Relaxed structures from a DFT study of a single Co adatom on Co(0001) with Bi in a quarter of its top layer

They can include metastable forms and reference structures, such as a clean host or a free molecule. Learned potentials proposed many of the starting structures, and made any amorphous part.

A clean slab (Bi4Co60, net moment 108.2 μB), relaxed in r2SCAN+rVV10 with the first 32 atoms held:
64
Lattice="9.8556 0 0 4.9278 8.5352 0 0 0 21.5" pbc="T T F"
Co 0 0 2
Co 2.464 0 2
Co 4.928 0 2
Co 7.392 0 2
Co 1.232 2.134 2
Co 3.696 2.134 2
Co 6.16 2.134 2
Co 8.624 2.134 2
Co 2.464 4.268 2
Co 4.928 4.268 2
Co 7.392 4.268 2
Co 9.856 4.268 2
Co 3.696 6.401 2
Co 6.16 6.401 2
Co 8.624 6.401 2
Co 11.088 6.401 2
Co 2.464 1.423 4.003
Co 4.928 1.423 4.003
Co 7.392 1.423 4.003
Co 9.856 1.423 4.003
Co 3.696 3.556 4.003
Co 6.16 3.556 4.003
Co 8.624 3.556 4.003
Co 11.088 3.556 4.003
Co 4.928 5.69 4.003
Co 7.392 5.69 4.003
Co 9.856 5.69 4.003
Co 12.319 5.69 4.003
Co 6.16 7.824 4.003
Co 8.624 7.824 4.003
Co 11.088 7.824 4.003
Co 13.551 7.824 4.003
Co 0 0 5.989
Co 2.464 0.029 6.029
Co 4.928 0 5.989
Co 7.392 0.029 6.029
Co 1.257 2.119 6.029
Co 3.671 2.119 6.029
Co 6.185 2.119 6.029
Co 8.598 2.119 6.029
Co 2.464 4.268 5.989
Co 4.928 4.297 6.029
Co 7.392 4.268 5.989
Co 9.856 4.297 6.029
Co 3.721 6.387 6.029
Co 6.134 6.387 6.029
Co 8.649 6.387 6.029
Co 11.062 6.387 6.029
Co 4.928 1.43 7.939
Co 9.856 1.43 7.939
Co 3.703 3.552 7.939
Co 6.153 3.552 7.939
Co 8.63 3.552 7.939
Co 11.081 3.552 7.939
Co 7.392 5.698 7.939
Co 12.319 5.698 7.939
Co 6.167 7.82 7.939
Co 8.617 7.82 7.939
Co 11.094 7.82 7.939
Co 13.545 7.82 7.939
Bi 2.464 1.423 9.19
Bi 7.392 1.423 9.19
Bi 4.928 5.69 9.19
Bi 9.856 5.69 9.19

A clean slab (Bi4Co60, net moment 103.4 μB), relaxed in RPBE with the first 32 atoms held:
64
Lattice="10.0624 0 0 5.0312 8.7143 0 0 0 21.9511" pbc="T T F"
Co 0 0 2.042
Co 2.516 0 2.042
Co 5.031 0 2.042
Co 7.547 0 2.042
Co 1.258 2.179 2.042
Co 3.773 2.179 2.042
Co 6.289 2.179 2.042
Co 8.805 2.179 2.042
Co 2.516 4.357 2.042
Co 5.031 4.357 2.042
Co 7.547 4.357 2.042
Co 10.062 4.357 2.042
Co 3.773 6.536 2.042
Co 6.289 6.536 2.042
Co 8.805 6.536 2.042
Co 11.32 6.536 2.042
Co 2.516 1.452 4.087
Co 5.031 1.452 4.087
Co 7.547 1.452 4.087
Co 10.062 1.452 4.087
Co 3.773 3.631 4.087
Co 6.289 3.631 4.087
Co 8.805 3.631 4.087
Co 11.32 3.631 4.087
Co 5.031 5.809 4.087
Co 7.547 5.809 4.087
Co 10.062 5.809 4.087
Co 12.578 5.809 4.087
Co 6.289 7.988 4.087
Co 8.805 7.988 4.087
Co 11.32 7.988 4.087
Co 13.836 7.988 4.087
Co 0 0 6.126
Co 2.516 0.028 6.15
Co 5.031 0 6.126
Co 7.547 0.028 6.15
Co 1.282 2.164 6.15
Co 3.749 2.164 6.15
Co 6.314 2.164 6.15
Co 8.78 2.164 6.15
Co 2.516 4.357 6.126
Co 5.031 4.385 6.15
Co 7.547 4.357 6.126
Co 10.062 4.385 6.15
Co 3.798 6.521 6.15
Co 6.264 6.521 6.15
Co 8.829 6.521 6.15
Co 11.296 6.521 6.15
Co 5.031 1.456 8.099
Co 10.062 1.456 8.099
Co 3.776 3.629 8.099
Co 6.286 3.629 8.099
Co 8.808 3.629 8.099
Co 11.317 3.629 8.099
Co 7.547 5.813 8.099
Co 12.578 5.813 8.099
Co 6.292 7.986 8.099
Co 8.802 7.986 8.099
Co 11.323 7.986 8.099
Co 13.833 7.986 8.099
Bi 2.516 1.452 9.35
Bi 7.547 1.452 9.35
Bi 5.031 5.809 9.35
Bi 10.062 5.809 9.35
